Relaxed surfaces of Sc5Hf5Si6 (Amm2)

Miller indices refer to the conventional cell with roughly a = 5.7 Å, b = 13.7 Å, c = 7.9 Å. A slab's termination, or an adsorbate's site, needn't be the most stable one. Unless it was free, the lattice is the bulk crystal's, which may come from another functional.

A (011) slab (10 Hf, 10 Sc and 12 Si atoms), relaxed in r2SCAN with the first 16 atoms held:
32
Lattice="5.6622 0 0 0 7.8807 0 0 0 26.9758" pbc="T T F"
Sc 2.831 1.905 6.425
Sc 0 4.081 6.416
Hf 1.418 6.937 6.975
Hf 4.244 6.937 6.975
Si 0 1.467 7.081
Si 2.831 4.522 7.13
Si 2.831 0.582 8.786
Si 0 5.389 8.78
Hf 1.42 2.992 9.08
Hf 4.242 2.992 9.08
Sc 0 0.004 9.734
Hf 2.831 5.943 9.716
Sc 2.831 0.962 11.401
Si 0 2.156 11.407
Si 2.831 3.818 11.404
Sc 0 4.986 11.405
Sc 0 0.032 13.087
Sc 2.831 5.923 13.078
Hf 1.42 2.975 13.708
Hf 4.242 2.975 13.708
Si 2.831 0.58 14.072
Si 0 5.373 14.081
Si 0 1.467 15.617
Si 2.831 4.503 15.628
Hf 1.417 6.931 15.943
Hf 4.245 6.931 15.943
Hf 2.831 1.943 16.446
Sc 0 4.001 16.502
Si 0 6.022 18.156
Si 2.831 7.879 18.176
Sc 0 0.806 18.251
Sc 2.831 5.201 18.26

A (011) slab with H added as an adsorbate (1 H, 20 Hf, 20 Sc and 24 Si atoms), relaxed in r2SCAN with the first 32 atoms held:
65
Lattice="5.6622 7.8807 0 -5.6622 7.8807 0 0 0 26.9758" pbc="T T F"
Sc 0 0.813 6.228
Sc -2.831 5.187 6.221
Sc 2.831 5.187 6.221
Sc 0 8.694 6.228
Si 0 6.022 6.317
Si -2.831 7.871 6.297
Si 2.831 7.871 6.297
Si 0 13.903 6.317
Sc 0 3.989 7.961
Hf -2.831 9.831 8.012
Hf 2.831 9.831 8.012
Sc 0 11.87 7.961
Hf -4.246 6.926 8.528
Hf -1.416 6.926 8.528
Hf 1.416 6.926 8.528
Hf 4.246 6.926 8.528
Si 0 1.461 8.869
Si -2.831 4.502 8.86
Si 2.831 4.502 8.86
Si 0 9.342 8.869
Si 0 5.355 10.371
Si -2.831 8.474 10.37
Si 2.831 8.474 10.37
Si 0 13.236 10.371
Hf -1.418 2.972 10.784
Hf 1.418 2.972 10.784
Hf -1.418 10.853 10.784
Hf 1.418 10.853 10.784
Sc 0 0.004 11.392
Sc -2.831 5.948 11.407
Sc 2.831 5.948 11.407
Sc 0 7.885 11.392
Sc 0 12.831 13.045
Si 0 2.151 13.081
Sc 0 4.954 13.053
Sc -2.83 8.867 13.053
Sc 2.83 8.867 13.053
Si 0 10.031 13.078
Si -2.83 11.706 13.077
Si 2.83 11.706 13.077
Sc 0 0.025 14.746
Hf -2.837 5.936 14.772
Hf 2.837 5.936 14.772
Sc 0 7.909 14.752
Hf -1.422 3.008 15.395
Hf 1.422 3.008 15.395
Hf -1.42 10.864 15.398
Hf 1.42 10.864 15.398
Si 0 5.398 15.689
Si -2.83 8.463 15.681
Si 2.83 8.463 15.681
Si 0 13.271 15.668
Si -2.836 4.514 17.342
Si 2.836 4.514 17.342
Si 0 1.46 17.376
Si 0 9.336 17.424
Hf -4.254 6.924 17.502
Hf -1.416 6.927 17.505
Hf 1.416 6.927 17.505
Hf 4.254 6.924 17.502
Sc -2.841 9.768 18.043
Sc 2.841 9.768 18.043
Sc 0 11.982 18.022
Sc 0 4.065 18.06
H 0 13.992 18.803

A (011) slab with H added as an adsorbate (1 H, 20 Hf, 20 Sc and 24 Si atoms), relaxed in r2SCAN with the first 32 atoms held:
65
Lattice="5.6622 7.8807 0 -5.6622 7.8807 0 0 0 26.9758" pbc="T T F"
Sc 0 4.081 6.416
Sc -2.831 9.786 6.425
Sc 2.831 9.786 6.425
Sc 0 11.961 6.416
Hf -4.244 6.937 6.975
Hf -1.418 6.937 6.975
Hf 1.418 6.937 6.975
Hf 4.244 6.937 6.975
Si 0 1.467 7.081
Si -2.831 4.522 7.13
Si 2.831 4.522 7.13
Si 0 9.348 7.081
Si 0 5.389 8.78
Si -2.831 8.463 8.786
Si 2.831 8.463 8.786
Si 0 13.27 8.78
Hf -1.42 2.992 9.08
Hf 1.42 2.992 9.08
Hf -1.42 10.873 9.08
Hf 1.42 10.873 9.08
Sc 0 0.004 9.734
Hf -2.831 5.943 9.716
Hf 2.831 5.943 9.716
Sc 0 7.885 9.734
Si 0 2.156 11.407
Sc 0 4.986 11.405
Sc -2.831 8.843 11.401
Sc 2.831 8.843 11.401
Si 0 10.036 11.407
Si -2.831 11.699 11.404
Si 2.831 11.699 11.404
Sc 0 12.866 11.405
Sc 0.007 0.02 13.068
Sc -2.834 5.926 13.071
Sc 2.831 5.931 13.071
Sc -0.005 7.91 13.087
Hf -1.419 2.978 13.706
Hf 1.424 2.992 13.692
Hf 1.416 10.845 13.706
Hf -1.419 10.853 13.705
Si -0.006 5.363 14.095
Si -2.836 8.463 14.077
Si 2.838 8.476 14.094
Si -0.006 13.247 14.085
Si 0.03 1.438 15.538
Si -2.841 4.503 15.598
Si 2.828 4.502 15.617
Si 0.002 9.346 15.62
Hf -4.244 6.916 15.938
Hf -1.416 6.917 15.946
Hf 1.412 6.923 15.93
Hf 4.242 6.946 15.937
Hf -2.846 9.824 16.459
Hf 2.896 9.856 16.531
Sc 0.028 11.885 16.531
Sc -0.022 3.937 16.562
H -1.334 2.74 17.824
Si -0.01 13.966 18.144
Sc -0.048 0.94 18.191
Sc 2.8 5.149 18.249
Sc -2.843 5.152 18.238
Si 0.011 6.019 18.151
Si -2.858 7.848 18.161
Si 2.819 7.82 18.165
Sc 0.012 8.682 18.25

A (011) slab with N added as an adsorbate (20 Hf, 1 N, 20 Sc and 24 Si atoms), relaxed in r2SCAN with the first 32 atoms held:
65
Lattice="5.6622 7.8807 0 -5.6622 7.8807 0 0 0 26.9758" pbc="T T F"
Sc 0 0.813 6.228
Sc -2.831 5.187 6.221
Sc 2.831 5.187 6.221
Sc 0 8.694 6.228
Si 0 6.022 6.317
Si -2.831 7.871 6.297
Si 2.831 7.871 6.297
Si 0 13.903 6.317
Sc 0 3.989 7.961
Hf -2.831 9.831 8.012
Hf 2.831 9.831 8.012
Sc 0 11.87 7.961
Hf -4.246 6.926 8.528
Hf -1.416 6.926 8.528
Hf 1.416 6.926 8.528
Hf 4.246 6.926 8.528
Si 0 1.461 8.869
Si -2.831 4.502 8.86
Si 2.831 4.502 8.86
Si 0 9.342 8.869
Si 0 5.355 10.371
Si -2.831 8.474 10.37
Si 2.831 8.474 10.37
Si 0 13.236 10.371
Hf -1.418 2.972 10.784
Hf 1.418 2.972 10.784
Hf -1.418 10.853 10.784
Hf 1.418 10.853 10.784
Sc 0 0.004 11.392
Sc -2.831 5.948 11.407
Sc 2.831 5.948 11.407
Sc 0 7.885 11.392
Sc -2.831 8.867 13.045
Si 0.02 2.146 13.079
Sc -0.002 4.961 13.058
Sc 2.831 8.855 13.054
Si -0.02 10.027 13.079
Si -2.831 11.696 13.087
Si 2.831 11.711 13.07
Sc 0.002 12.842 13.058
Sc -0.006 0.019 14.76
Hf -2.831 5.927 14.788
Hf 2.831 5.919 14.787
Sc 0.006 7.9 14.76
Hf -1.42 2.986 15.357
Hf 1.415 2.988 15.423
Hf -1.415 10.869 15.423
Hf 1.42 10.866 15.357
Si -2.831 8.457 15.637
Si -0.005 5.384 15.699
Si 2.831 8.451 15.698
Si 0.005 13.265 15.699
Si -0.065 1.465 17.327
Si -2.831 4.523 17.286
Si 0.065 9.346 17.327
Si 2.831 4.5 17.353
Hf 1.445 6.89 17.543
Hf 4.218 6.89 17.543
Hf -4.257 6.985 17.603
Hf -1.405 6.985 17.603
Sc 2.831 9.795 18.044
Sc -0.044 4.074 18.075
Sc 0.044 11.955 18.075
Sc -2.831 9.723 18.176
N -2.831 7.827 18.772

A (011) slab with N added as an adsorbate (20 Hf, 1 N, 20 Sc and 24 Si atoms), relaxed in r2SCAN with the first 32 atoms held:
65
Lattice="5.6622 7.8807 0 -5.6622 7.8807 0 0 0 26.9758" pbc="T T F"
Sc 0 4.081 6.416
Sc -2.831 9.786 6.425
Sc 2.831 9.786 6.425
Sc 0 11.961 6.416
Hf -4.244 6.937 6.975
Hf -1.418 6.937 6.975
Hf 1.418 6.937 6.975
Hf 4.244 6.937 6.975
Si 0 1.467 7.081
Si -2.831 4.522 7.13
Si 2.831 4.522 7.13
Si 0 9.348 7.081
Si 0 5.389 8.78
Si -2.831 8.463 8.786
Si 2.831 8.463 8.786
Si 0 13.27 8.78
Hf -1.42 2.992 9.08
Hf 1.42 2.992 9.08
Hf -1.42 10.873 9.08
Hf 1.42 10.873 9.08
Sc 0 0.004 9.734
Hf -2.831 5.943 9.716
Hf 2.831 5.943 9.716
Sc 0 7.885 9.734
Si 0 2.156 11.407
Sc 0 4.986 11.405
Sc -2.831 8.843 11.401
Sc 2.831 8.843 11.401
Si 0 10.036 11.407
Si -2.831 11.699 11.404
Si 2.831 11.699 11.404
Sc 0 12.866 11.405
Sc 0.003 0.02 13.073
Sc -2.829 5.939 13.056
Sc 2.858 5.934 13.057
Sc -0.023 7.911 13.076
Hf -1.418 2.976 13.684
Hf 1.426 3.014 13.732
Hf 1.41 10.831 13.724
Hf -1.421 10.854 13.685
Si -0.08 5.357 14.09
Si -2.793 8.48 14.084
Si 2.906 8.483 14.097
Si -0.062 13.235 14.1
Si -0.011 1.428 15.532
Si -2.801 4.545 15.516
Si 2.92 4.5 15.621
Si -0.069 9.355 15.626
Hf -4.249 6.931 15.818
Hf 1.415 6.918 15.759
Hf -1.417 6.906 16.05
Hf 4.243 6.962 16.069
Hf -2.8 9.802 16.493
Sc -0.047 3.922 16.619
Hf 2.909 9.921 16.582
Sc -0.017 11.908 16.568
N -1.457 2.964 17.983
Si 0.308 6.116 18.102
Si 2.511 7.759 18.109
Sc -2.469 4.842 18.242
Sc 2.975 5.108 18.247
Si -3.126 7.735 18.166
Si 0.312 14.056 18.167
Sc -0.372 1.146 18.275
Sc -0.242 8.734 18.263

A (231) slab (25 Hf, 25 Sc and 30 Si atoms), relaxed in r2SCAN with the first 22 atoms held:
80
Lattice="9.7039 0 0 0.016 13.6384 0 0 0 25.5258" pbc="T T F"
Hf 6.433 3.459 11.038
Sc 6.429 6.812 11.044
Si 1.457 5.15 11.128
Si 4.967 11.965 12.098
Sc 9.701 0.007 12.173
Sc 0.013 10.295 12.171
Si 4.382 2.465 12.511
Si 4.378 7.848 12.518
Sc 4.079 5.143 12.731
Hf 6.463 0.614 12.754
Hf 1.606 2.879 12.766
Sc 8.863 5.147 12.78
Hf 1.622 7.433 12.758
Hf 6.462 9.698 12.762
Si 8.551 2.463 13.002
Si 8.563 7.847 12.997
Hf 3.241 10.276 13.337
Sc 3.237 13.63 13.343
Si 7.969 11.967 13.427
Si 1.759 5.144 14.398
Sc 6.508 3.474 14.47
Sc 6.509 6.824 14.473
Sc 6.436 0.031 7.805
Si 0.871 2.491 7.829
Sc 6.545 10.291 7.822
Si 1.922 11.964 7.751
Si 0.9 7.847 7.897
Hf 2.944 0.794 8.149
Hf 2.978 9.526 8.122
Hf 7.932 2.867 8.153
Hf 7.938 7.47 8.173
Sc 0.759 5.164 8.262
Si 5.259 7.888 8.333
Si 5.251 2.427 8.395
Sc 5.571 5.143 8.372
Si 4.423 11.961 8.592
Sc 9.679 -0.001 8.776
Hf 0.03 10.269 8.86
Si 8.077 5.147 9.658
Sc 3.2 3.432 9.916
Sc 3.176 6.889 9.877
Si 7.551 1.016 10.196
Si 7.579 9.306 10.206
Hf 4.794 0.543 10.411
Hf 4.81 9.77 10.407
Hf 9.619 2.909 10.469
Hf 9.615 7.41 10.492
Sc 2.348 11.968 10.54
Sc 7.316 11.971 10.5
Si 2.034 1.029 10.714
Si 2.045 9.287 10.717
Si 1.205 1.033 14.83
Si 1.209 9.27 14.804
Hf 3.335 2.941 15.027
Hf 3.323 7.354 15.045
Sc 0.921 11.96 15.001
Sc 5.626 11.959 15.003
Hf 8.137 0.531 15.098
Hf 8.111 9.773 15.125
Si 5.379 1.006 15.335
Si 5.319 9.298 15.262
Hf 0.035 3.412 15.614
Sc 0.062 6.849 15.649
Si 4.882 5.148 15.963
Sc 3.236 0.019 16.75
Sc 3.27 10.28 16.749
Si 8.534 11.956 16.94
Si 7.681 2.409 17.143
Sc 7.483 5.133 17.147
Sc 2.363 5.151 17.231
Si 7.725 7.911 17.228
Hf 0.226 0.776 17.398
Hf 4.977 2.824 17.385
Hf 5.045 7.511 17.369
Hf 0.278 9.527 17.381
Si 2.27 2.494 17.559
Si 2.355 7.818 17.636
Hf 6.463 10.281 17.568
Sc 6.481 13.634 17.727
Si 1.252 11.968 17.81
